Relaxed structures from a DFT study of WF6 adsorbed on bare Ir(111)

They can include metastable forms and reference structures, such as a clean host or a free molecule. Learned potentials proposed many of the starting structures, and made any amorphous part.

A slab (F6Ir64W), relaxed in r2SCAN+rVV10 with the first 32 atoms held:
71
Lattice="10.8437 0 0 -5.4218 9.3909 0 0 0 28" pbc="T T F"
Ir 0 1.565 5
Ir 2.711 1.565 5
Ir 5.422 1.565 5
Ir 8.133 1.565 5
Ir -1.355 3.913 5
Ir 1.355 3.913 5
Ir 4.066 3.913 5
Ir 6.777 3.913 5
Ir -2.711 6.261 5
Ir 0 6.261 5
Ir 2.711 6.261 5
Ir 5.422 6.261 5
Ir -4.066 8.608 5
Ir -1.355 8.608 5
Ir 1.355 8.608 5
Ir 4.066 8.608 5
Ir 1.355 0.783 7.213
Ir 4.066 0.783 7.213
Ir 6.777 0.783 7.213
Ir 9.488 0.783 7.213
Ir 0 3.13 7.213
Ir 2.711 3.13 7.213
Ir 5.422 3.13 7.213
Ir 8.133 3.13 7.213
Ir -1.355 5.478 7.213
Ir 1.355 5.478 7.213
Ir 4.066 5.478 7.213
Ir 6.777 5.478 7.213
Ir -2.711 7.826 7.213
Ir 0 7.826 7.213
Ir 2.711 7.826 7.213
Ir 5.422 7.826 7.213
Ir -1.35 2.344 9.392
Ir 1.361 2.344 9.392
Ir 4.072 2.344 9.392
Ir 6.783 2.345 9.393
Ir -2.706 4.692 9.392
Ir 0.006 4.692 9.396
Ir 2.716 4.693 9.397
Ir 5.427 4.692 9.392
Ir -4.061 7.04 9.391
Ir -1.35 7.04 9.392
Ir 1.361 7.04 9.396
Ir 4.072 7.04 9.392
Ir -5.416 9.387 9.39
Ir -2.706 9.387 9.391
Ir 0.005 9.388 9.392
Ir 2.717 9.388 9.392
Ir 0.004 1.56 11.563
Ir 2.717 1.56 11.563
Ir 5.427 1.562 11.565
Ir 8.138 1.562 11.565
Ir -1.354 3.908 11.564
Ir 1.361 3.906 11.566
Ir 4.075 3.908 11.563
Ir 6.783 3.91 11.565
Ir -2.707 6.257 11.563
Ir 0.002 6.26 11.566
Ir 2.72 6.26 11.566
Ir 5.429 6.257 11.563
Ir -4.061 8.605 11.564
Ir -1.351 8.607 11.563
Ir 1.361 8.609 11.564
Ir 4.072 8.607 11.563
F 1.379 3.947 14.439
F 0.079 6.198 14.468
F 2.679 6.199 14.456
W 1.384 5.437 15.541
F 0.084 4.671 16.59
F 2.697 4.671 16.576
F 1.39 6.933 16.609

A slab (F6Ir64W), relaxed in r2SCAN+rVV10 with the first 32 atoms held:
71
Lattice="10.8437 0 0 -5.4218 9.3909 0 0 0 28" pbc="T T F"
Ir 0 1.565 5
Ir 2.711 1.565 5
Ir 5.422 1.565 5
Ir 8.133 1.565 5
Ir -1.355 3.913 5
Ir 1.355 3.913 5
Ir 4.066 3.913 5
Ir 6.777 3.913 5
Ir -2.711 6.261 5
Ir 0 6.261 5
Ir 2.711 6.261 5
Ir 5.422 6.261 5
Ir -4.066 8.608 5
Ir -1.355 8.608 5
Ir 1.355 8.608 5
Ir 4.066 8.608 5
Ir 1.355 0.783 7.213
Ir 4.066 0.783 7.213
Ir 6.777 0.783 7.213
Ir 9.488 0.783 7.213
Ir 0 3.13 7.213
Ir 2.711 3.13 7.213
Ir 5.422 3.13 7.213
Ir 8.133 3.13 7.213
Ir -1.355 5.478 7.213
Ir 1.355 5.478 7.213
Ir 4.066 5.478 7.213
Ir 6.777 5.478 7.213
Ir -2.711 7.826 7.213
Ir 0 7.826 7.213
Ir 2.711 7.826 7.213
Ir 5.422 7.826 7.213
Ir -1.349 2.345 9.392
Ir 1.362 2.344 9.39
Ir 4.072 2.344 9.391
Ir 6.783 2.345 9.392
Ir -2.705 4.692 9.393
Ir 0.006 4.692 9.392
Ir 2.716 4.691 9.392
Ir 5.427 4.692 9.392
Ir -4.061 7.04 9.392
Ir -1.35 7.04 9.392
Ir 1.362 7.04 9.396
Ir 4.071 7.04 9.397
Ir -5.416 9.388 9.392
Ir -2.705 9.388 9.391
Ir 0.005 9.388 9.393
Ir 2.717 9.387 9.396
Ir 0.006 1.564 11.563
Ir 2.716 1.562 11.564
Ir 5.427 1.564 11.563
Ir 8.138 1.566 11.564
Ir -1.35 3.91 11.565
Ir 1.36 3.908 11.563
Ir 4.073 3.908 11.563
Ir 6.783 3.91 11.565
Ir -2.705 6.258 11.565
Ir 0.002 6.255 11.564
Ir 2.716 6.253 11.566
Ir 5.431 6.255 11.563
Ir -4.059 8.605 11.563
Ir -1.352 8.605 11.563
Ir 1.358 8.607 11.566
Ir 4.076 8.607 11.566
F 2.746 6.297 14.44
F 4.054 8.546 14.445
F 1.455 8.554 14.47
W 2.762 7.79 15.538
F 1.465 7.032 16.597
F 4.078 7.022 16.567
F 2.779 9.289 16.604

A slab (F6Ir64W), relaxed in r2SCAN+rVV10 with the first 32 atoms held:
71
Lattice="10.8437 0 0 -5.4218 9.3909 0 0 0 28" pbc="T T F"
Ir 0 1.565 5
Ir 2.711 1.565 5
Ir 5.422 1.565 5
Ir 8.133 1.565 5
Ir -1.355 3.913 5
Ir 1.355 3.913 5
Ir 4.066 3.913 5
Ir 6.777 3.913 5
Ir -2.711 6.261 5
Ir 0 6.261 5
Ir 2.711 6.261 5
Ir 5.422 6.261 5
Ir -4.066 8.608 5
Ir -1.355 8.608 5
Ir 1.355 8.608 5
Ir 4.066 8.608 5
Ir 1.355 0.783 7.213
Ir 4.066 0.783 7.213
Ir 6.777 0.783 7.213
Ir 9.488 0.783 7.213
Ir 0 3.13 7.213
Ir 2.711 3.13 7.213
Ir 5.422 3.13 7.213
Ir 8.133 3.13 7.213
Ir -1.355 5.478 7.213
Ir 1.355 5.478 7.213
Ir 4.066 5.478 7.213
Ir 6.777 5.478 7.213
Ir -2.711 7.826 7.213
Ir 0 7.826 7.213
Ir 2.711 7.826 7.213
Ir 5.422 7.826 7.213
Ir -1.347 2.35 9.388
Ir 1.36 2.349 9.392
Ir 4.072 2.342 9.389
Ir 6.781 2.342 9.386
Ir -2.7 4.694 9.387
Ir 0.008 4.701 9.386
Ir 2.712 4.694 9.386
Ir 5.428 4.692 9.388
Ir -4.055 7.037 9.394
Ir -1.349 7.039 9.396
Ir 1.355 7.038 9.396
Ir 4.062 7.038 9.396
Ir -5.416 9.388 9.381
Ir -2.686 9.375 9.421
Ir 0.005 9.373 9.433
Ir 2.696 9.374 9.42
Ir 0.003 1.565 11.56
Ir 2.707 1.582 11.559
Ir 5.426 1.598 11.558
Ir 8.146 1.579 11.558
Ir -1.352 3.909 11.558
Ir 1.359 3.909 11.558
Ir 4.074 3.908 11.56
Ir 6.781 3.907 11.561
Ir -2.732 6.24 11.559
Ir 2.741 6.237 11.559
Ir 5.426 6.256 11.562
Ir -4.084 8.608 11.558
Ir -1.374 8.609 11.592
Ir 1.387 8.609 11.591
Ir 4.091 8.609 11.557
Ir 0.001 6.259 11.705
F -1.196 8.322 13.624
F 1.192 8.317 13.621
W -0.001 6.601 14.176
F -0.002 4.764 14.499
F -1.784 6.221 14.573
F 1.781 6.22 14.577
F -0.001 7.696 15.674

A slab (F6Ir64W), relaxed in rev-vdW-DF2 with the first 32 atoms held:
71
Lattice="10.9141 0 0 -5.4571 9.4519 0 0 0 28.182" pbc="T T F"
Ir 0 1.575 5.033
Ir 2.729 1.575 5.033
Ir 5.457 1.575 5.033
Ir 8.186 1.575 5.033
Ir -1.364 3.938 5.033
Ir 1.364 3.938 5.033
Ir 4.092 3.938 5.033
Ir 6.821 3.938 5.033
Ir -2.729 6.302 5.033
Ir 0 6.302 5.033
Ir 2.729 6.302 5.033
Ir 5.457 6.302 5.033
Ir -4.092 8.664 5.033
Ir -1.364 8.664 5.033
Ir 1.364 8.664 5.033
Ir 4.092 8.664 5.033
Ir 1.364 0.788 7.26
Ir 4.092 0.788 7.26
Ir 6.821 0.788 7.26
Ir 9.55 0.788 7.26
Ir 0 3.15 7.26
Ir 2.729 3.15 7.26
Ir 5.457 3.15 7.26
Ir 8.186 3.15 7.26
Ir -1.364 5.514 7.26
Ir 1.364 5.514 7.26
Ir 4.092 5.514 7.26
Ir 6.821 5.514 7.26
Ir -2.729 7.877 7.26
Ir 0 7.877 7.26
Ir 2.729 7.877 7.26
Ir 5.457 7.877 7.26
Ir -1.36 2.36 9.453
Ir 1.369 2.36 9.453
Ir 4.098 2.36 9.453
Ir 6.826 2.36 9.454
Ir -2.724 4.723 9.453
Ir 0.005 4.723 9.455
Ir 2.733 4.724 9.455
Ir 5.462 4.723 9.453
Ir -4.088 7.086 9.453
Ir -1.36 7.086 9.453
Ir 1.369 7.086 9.455
Ir 4.098 7.087 9.453
Ir -5.452 9.449 9.453
Ir -2.724 9.449 9.453
Ir 0.005 9.45 9.453
Ir 2.733 9.45 9.453
Ir 0.003 1.572 11.639
Ir 2.733 1.572 11.639
Ir 5.461 1.573 11.64
Ir 8.19 1.573 11.64
Ir -1.362 3.935 11.639
Ir 1.368 3.934 11.639
Ir 4.099 3.935 11.639
Ir 6.825 3.936 11.64
Ir -2.726 6.299 11.639
Ir 0.002 6.3 11.64
Ir 2.734 6.3 11.639
Ir 5.462 6.299 11.639
Ir -4.089 8.662 11.639
Ir -1.361 8.663 11.639
Ir 1.368 8.664 11.639
Ir 4.097 8.663 11.639
F 1.383 3.982 14.728
F 0.073 6.251 14.737
F 2.692 6.25 14.735
W 1.383 5.491 15.822
F 0.069 4.727 16.883
F 2.7 4.727 16.88
F 1.385 7.005 16.89

A slab (F6Ir64W), relaxed in vdW-DF2 with the first 32 atoms held:
71
Lattice="11.2731 0 0 -5.6365 9.7628 0 0 0 29.1088" pbc="T T F"
Ir 0 1.627 5.198
Ir 2.818 1.627 5.198
Ir 5.637 1.627 5.198
Ir 8.455 1.627 5.198
Ir -1.409 4.068 5.198
Ir 1.409 4.068 5.198
Ir 4.227 4.068 5.198
Ir 7.045 4.068 5.198
Ir -2.818 6.509 5.198
Ir 0 6.509 5.198
Ir 2.818 6.509 5.198
Ir 5.637 6.509 5.198
Ir -4.227 8.949 5.198
Ir -1.409 8.949 5.198
Ir 1.409 8.949 5.198
Ir 4.227 8.949 5.198
Ir 1.409 0.814 7.499
Ir 4.227 0.814 7.499
Ir 7.045 0.814 7.499
Ir 9.864 0.814 7.499
Ir 0 3.254 7.499
Ir 2.818 3.254 7.499
Ir 5.637 3.254 7.499
Ir 8.455 3.254 7.499
Ir -1.409 5.695 7.499
Ir 1.409 5.695 7.499
Ir 4.227 5.695 7.499
Ir 7.045 5.695 7.499
Ir -2.818 8.136 7.499
Ir 0 8.136 7.499
Ir 2.818 8.136 7.499
Ir 5.637 8.136 7.499
Ir 0.001 -0.001 9.758
Ir 2.819 -0.001 9.758
Ir 5.638 0 9.759
Ir 8.456 0 9.759
Ir -1.408 2.44 9.759
Ir 1.41 2.439 9.759
Ir 4.229 2.44 9.759
Ir 7.047 2.44 9.76
Ir -2.817 4.881 9.759
Ir 0.002 4.881 9.763
Ir 2.819 4.881 9.763
Ir 5.638 4.881 9.759
Ir -4.226 7.322 9.758
Ir -1.408 7.322 9.759
Ir 1.41 7.321 9.762
Ir 4.229 7.322 9.759
Ir 0.001 1.625 12.021
Ir 2.821 1.625 12.021
Ir 5.638 1.626 12.022
Ir 8.457 1.626 12.022
Ir -1.411 4.065 12.021
Ir 1.411 4.062 12.02
Ir 4.233 4.065 12.021
Ir 7.048 4.067 12.022
Ir -2.818 6.507 12.02
Ir -0.002 6.51 12.021
Ir 2.825 6.51 12.02
Ir 5.64 6.507 12.021
Ir -4.226 8.948 12.021
Ir -1.408 8.95 12.02
Ir 4.23 8.95 12.021
Ir 1.411 8.952 12.021
F 1.416 4.168 15.133
F 0.08 6.469 15.124
F 2.742 6.474 15.127
W 1.411 5.707 16.246
F 0.071 4.934 17.321
F 2.751 4.94 17.325
F 1.407 7.259 17.314
